Relaxed surfaces of TeO3 (R-3c)

Miller indices refer to the conventional cell with roughly a = 4.9 Å, c = 13.1 Å. A slab's termination, or an adsorbate's site, needn't be the most stable one. Unless it was free, the lattice is the bulk crystal's, which may come from another functional.

A (0001) slab (36 O and 12 Te atoms), relaxed in r2SCAN:
48
Lattice="4.9459 0 0 0 8.5666 0 0 0 27.3367" pbc="T T F"
O 4.618 2.033 6.758
O 1.28 5.445 7.101
O 0.027 4.827 7.202
Te 4.918 3.001 8.224
Te 2.356 6.937 8.179
O 0.782 7.311 9.149
O 3.257 3.078 9.158
O 3.35 8.406 9.219
O 0.64 1.498 9.285
O 3.149 5.703 9.376
O 0.885 4.176 9.458
Te 4.87 0.039 10.323
Te 2.469 4.287 10.479
O 1.524 0.131 11.43
O 3.997 1.321 11.46
O 1.783 2.851 11.515
O 4.044 4.401 11.524
O 1.567 5.614 11.529
O 4.268 7.147 11.464
Te 2.435 1.395 12.558
Te 4.923 5.749 12.6
O 0.864 1.523 13.643
O 3.121 0 13.668
O 3.343 2.691 13.666
O 0.636 4.283 13.668
O 3.343 5.876 13.671
O 0.864 7.043 13.693
Te 4.923 2.818 14.737
Te 2.435 7.171 14.779
O 1.567 2.953 15.808
O 4.044 4.166 15.812
O 1.783 5.716 15.821
O 4.268 1.419 15.873
O 3.997 7.245 15.876
O 1.524 8.436 15.907
Te 2.469 4.28 16.857
Te 4.87 8.528 17.014
O 0.885 4.391 17.878
O 3.149 2.864 17.96
O 3.35 0.161 18.118
O 0.64 7.069 18.052
O 0.782 1.256 18.188
O 3.257 5.489 18.179
Te 4.918 5.566 19.113
Te 2.356 1.63 19.158
O 0.027 3.74 20.134
O 1.28 3.122 20.236
O 4.618 6.534 20.578

A (0001) slab (18 O and 6 Te atoms), relaxed in r2SCAN with the first 8 atoms held:
24
Lattice="4.9459 0 0 -2.473 4.2833 0 0 0 26.247" pbc="T T F"
Te 0 2.856 11.489
O -0.67 1.428 12.579
O 1.571 2.989 12.579
O -0.902 4.15 12.579
Te 0 0 13.668
O 3.375 0.134 14.758
O 0.902 1.294 14.758
O 3.143 2.856 14.758
Te 0 0 7.084
O 1.659 0.092 7.928
O 4.037 1.391 7.928
O 1.723 2.801 7.928
Te 2.473 1.428 9.32
O 0.836 1.54 10.327
O -1.557 2.789 10.327
O 0.721 4.237 10.327
Te 2.473 1.428 15.886
O 1.832 0.006 16.957
O 4.025 1.583 16.957
O 1.562 2.694 16.957
Te 0 2.856 18.103
O 0.181 1.376 19.321
O -1.371 3.438 19.321
O 1.191 3.752 19.321
